Relaxed structures from a DFT study of the reaction H(g) + H* → H2(g) (abstraction by a radical) at a surface Si atom on H-covered 4H-SiC(11-20)

They can include metastable forms and reference structures, such as a clean host or a free molecule. Learned potentials proposed many of the starting structures, and made any amorphous part.

A slab (C40H32Si40), relaxed in r2SCAN+rVV10 with the first 32 atoms held:
112
Lattice="10.6518 0 0 0 10.0684 0 0 0 22.5" pbc="T T F"
H 0.185 2.021 6
H 5.511 2.021 6
H 3.736 4.538 6
H 9.062 4.538 6
H 1.59 7.055 6
H 6.916 7.055 6
H 3.365 9.572 6
H 8.691 9.572 6
H 3.172 2.25 6.335
H 8.498 2.25 6.335
H 1.397 4.767 6.335
H 6.723 4.767 6.335
H 3.929 7.284 6.335
H 9.255 7.284 6.335
H 0.379 9.801 6.335
H 5.704 9.801 6.335
Si 2.663 0 7.217
Si 7.989 0 7.217
C 2.663 1.89 7.217
C 7.989 1.89 7.217
Si 0.888 2.517 7.217
Si 6.213 2.517 7.217
C 0.888 4.407 7.217
C 6.213 4.407 7.217
Si 4.438 5.034 7.217
Si 9.764 5.034 7.217
C 4.438 6.924 7.217
C 9.764 6.924 7.217
Si 0.888 7.551 7.217
Si 6.213 7.551 7.217
C 0.888 9.441 7.217
C 6.213 9.441 7.217
Si 5.317 0.004 8.738
Si 10.643 0.004 8.738
C 5.325 1.895 8.743
C 10.651 1.895 8.743
Si 3.555 2.521 8.739
Si 8.881 2.521 8.739
C 3.555 4.402 8.745
C 8.881 4.402 8.745
Si 1.784 5.038 8.739
Si 7.11 5.038 8.738
C 1.776 6.929 8.743
C 7.102 6.929 8.743
Si 3.546 7.555 8.739
Si 8.872 7.555 8.739
C 3.546 9.436 8.745
C 8.872 9.436 8.745
Si 2.658 0.003 10.278
Si 7.984 0.003 10.279
C 2.664 1.895 10.275
C 7.989 1.895 10.275
Si 0.89 2.52 10.278
Si 6.216 2.52 10.278
C 0.892 4.406 10.274
C 6.218 4.406 10.274
Si 4.444 5.037 10.279
Si 9.769 5.037 10.278
C 4.438 6.93 10.275
C 9.763 6.929 10.275
Si 0.885 7.554 10.278
Si 6.211 7.554 10.278
C 0.883 9.441 10.274
C 6.209 9.441 10.274
Si 5.318 0.004 11.81
Si 10.644 0.003 11.81
C 5.323 1.893 11.814
C 10.649 1.892 11.814
Si 3.555 2.524 11.81
Si 8.881 2.524 11.81
C 3.553 4.405 11.816
C 8.878 4.405 11.816
Si 1.783 5.038 11.81
Si 7.108 5.038 11.81
C 1.778 6.927 11.814
C 7.104 6.927 11.814
Si 3.546 7.558 11.81
Si 8.872 7.558 11.81
C 3.549 9.439 11.816
C 8.875 9.439 11.816
Si 2.657 0.016 13.339
Si 7.983 0.016 13.339
C 2.645 1.888 13.319
C 7.971 1.888 13.319
Si 0.893 2.526 13.335
Si 6.219 2.526 13.335
C 0.863 4.388 13.313
C 6.189 4.388 13.313
Si 9.77 5.05 13.339
Si 4.444 5.05 13.34
C 4.456 6.922 13.319
C 9.782 6.922 13.319
Si 0.882 7.56 13.335
Si 6.208 7.56 13.335
C 0.912 9.422 13.313
C 6.238 9.422 13.313
H 3.152 2.259 14.216
H 8.478 2.259 14.217
H 1.379 4.735 14.219
H 6.704 4.735 14.219
H 3.949 7.293 14.217
H 9.274 7.293 14.217
H 0.398 9.769 14.219
H 5.723 9.769 14.219
H 0.203 2.057 14.575
H 5.529 2.057 14.575
H 3.758 4.586 14.58
H 9.084 4.586 14.58
H 1.572 7.091 14.575
H 6.898 7.091 14.575
H 3.343 9.62 14.58
H 8.669 9.62 14.58
